Relaxed structures: P6/mmm ScB2(11-20) on Cmc21 Y3GaO6(110)

2 cells of ScB2(11-20) on 1 of Y3GaO6(110), with [1-100] along [001]; the film is strained by +0.2% and −0.9% in the plane and +0.2% along its normal. The learned potential PET-MAD placed the film on the substrate, for up to three pairs of terminations. DFT then relaxed up to 6 Å on each side of the interface, with the rest of the substrate held and the rest of the film rigid, and the same atoms of each slab alone.

The interface (32 B, 6 Ga, 36 O, 16 Sc and 18 Y atoms), relaxed in r2SCAN+rVV10:
108
Lattice="5.3959 0 0 0 7.0733 0 0 0 46.08" pbc="T T F"
O 1.513 6.769 6.994
O 1.373 2.819 7.237
Y 2.256 4.748 7.275
Ga 2.205 1.254 7.726
O 3.992 1.378 8.056
O 3.93 4.736 8.54
Y 5.176 6.663 8.651
O 1.176 4.93 9.098
Y 5.353 3.001 9.184
O 1.268 1.089 9.415
O 3.994 6.801 10.548
Y 2.69 4.803 10.712
O 3.917 2.923 10.921
O 1.214 3.186 11.221
Y 2.436 1.34 11.322
O 1.395 6.394 11.937
Ga 4.977 6.576 12.098
O 4.008 5.096 12.702
Y 5.145 3.146 12.826
O 4.201 0.837 13.162
O 1.503 1.512 13.701
Y 2.447 6.276 14.037
O 1.31 4.327 14.161
Ga 2.279 2.847 14.765
O 4.099 3.04 14.919
Y 5.145 1.023 15.489
O 3.918 6.235 15.657
O 1.22 6.527 15.889
Y 0 4.613 16.173
O 1.31 2.587 16.343
O 4.008 1.337 17.417
Y 2.698 6.385 17.586
O 3.918 4.471 17.87
O 1.22 4.762 18.102
Y 2.447 2.901 18.27
O 1.402 0.884 18.84
Ga 4.977 1.077 18.994
O 4.008 6.67 19.598
Y 5.145 4.721 19.722
O 4.201 2.412 20.058
O 1.503 3.087 20.597
Y 2.447 0.778 20.933
O 1.31 5.902 21.057
Ga 2.283 4.415 21.596
O 4.085 4.57 21.87
O 3.898 0.826 22.589
Y 5.151 2.605 22.586
O 1.234 1.03 22.821
Y 0.007 6.226 23.017
O 1.287 4.168 23.148
O 3.859 6.009 24.537
Y 2.658 0.866 24.583
O 4.274 2.692 24.86
Y 2.463 4.364 24.968
O 1.189 6.255 25.033
O 1.627 2.485 25.729
Y 4.93 6.154 26.427
Ga 5.308 2.622 26.55
O 3.196 0.576 26.946
O 3.184 4.606 27.023
Sc 2.196 2.538 27.895
B 0.275 4.353 28.13
Sc 2.125 6.165 28.077
B 0.268 0.846 28.166
B 3.945 0.785 28.228
B 3.943 4.413 28.265
B 1.235 4.327 29.645
B 2.997 0.833 29.684
B 1.226 0.87 29.66
Sc 4.83 2.598 29.656
B 3.001 4.36 29.701
Sc 4.85 6.138 29.732
B 0.323 0.845 31.241
B 3.914 0.839 31.241
B 0.324 4.354 31.231
B 3.916 4.358 31.247
Sc 2.12 2.599 31.254
Sc 2.114 6.134 31.259
B 1.227 0.834 32.818
B 3.021 0.834 32.815
Sc 4.821 2.6 32.814
B 1.229 4.363 32.815
B 3.022 4.363 32.82
Sc 4.819 6.136 32.804
B 0.323 0.831 34.384
B 3.92 0.831 34.384
Sc 2.121 2.599 34.384
B 0.323 4.367 34.384
B 3.92 4.367 34.384
Sc 2.121 6.136 34.384
B 1.22 0.829 35.936
B 3.023 0.829 35.935
B 1.22 4.366 35.936
B 3.023 4.366 35.935
Sc 4.819 2.599 35.955
Sc 4.819 6.136 35.955
B 0.3 0.829 37.527
B 3.944 0.829 37.528
Sc 2.121 2.598 37.461
B 0.3 4.366 37.527
B 3.944 4.365 37.528
Sc 2.121 6.135 37.461
B 1.314 0.831 38.912
B 2.928 0.832 38.907
B 1.314 4.368 38.912
B 2.928 4.369 38.907
Sc 4.823 2.598 39.144
Sc 4.823 6.135 39.144

The strained slab of P6/mmm ScB2(11-20) alone (32 B and 16 Sc atoms), relaxed in r2SCAN+rVV10:
48
Lattice="5.3959 0 0 0 7.0733 0 0 0 25.6" pbc="T T F"
Sc 2.129 2.61 7.174
Sc 2.129 6.147 7.174
B 0.244 0.842 7.453
B 4.012 0.842 7.453
B 0.244 4.379 7.453
B 4.012 4.379 7.453
B 1.248 0.842 8.854
B 3.009 0.842 8.855
Sc 4.826 2.61 8.899
B 1.248 4.379 8.854
B 3.009 4.379 8.854
Sc 4.826 6.147 8.899
Sc 2.128 2.61 10.422
Sc 2.128 6.147 10.422
B 0.33 0.842 10.451
B 3.927 0.842 10.451
B 0.329 4.379 10.451
B 3.927 4.379 10.451
B 1.236 0.842 12.016
B 3.02 0.842 12.016
Sc 4.826 2.611 12.005
B 1.236 4.379 12.016
B 3.02 4.379 12.016
Sc 4.826 6.147 12.005
B 0.329 0.842 13.581
B 3.927 0.842 13.581
Sc 2.128 2.611 13.581
B 0.329 4.379 13.581
B 3.927 4.379 13.581
Sc 2.128 6.147 13.581
B 1.227 0.841 15.133
B 3.03 0.841 15.132
B 1.227 4.378 15.133
B 3.03 4.377 15.132
Sc 4.826 2.611 15.153
Sc 4.826 6.148 15.153
B 0.307 0.841 16.724
B 3.95 0.84 16.725
Sc 2.128 2.61 16.658
B 0.307 4.377 16.724
B 3.95 4.377 16.725
Sc 2.128 6.147 16.658
B 1.32 0.843 18.109
B 2.934 0.844 18.104
B 1.32 4.379 18.109
B 2.934 4.38 18.104
Sc 4.829 2.61 18.341
Sc 4.829 6.146 18.341
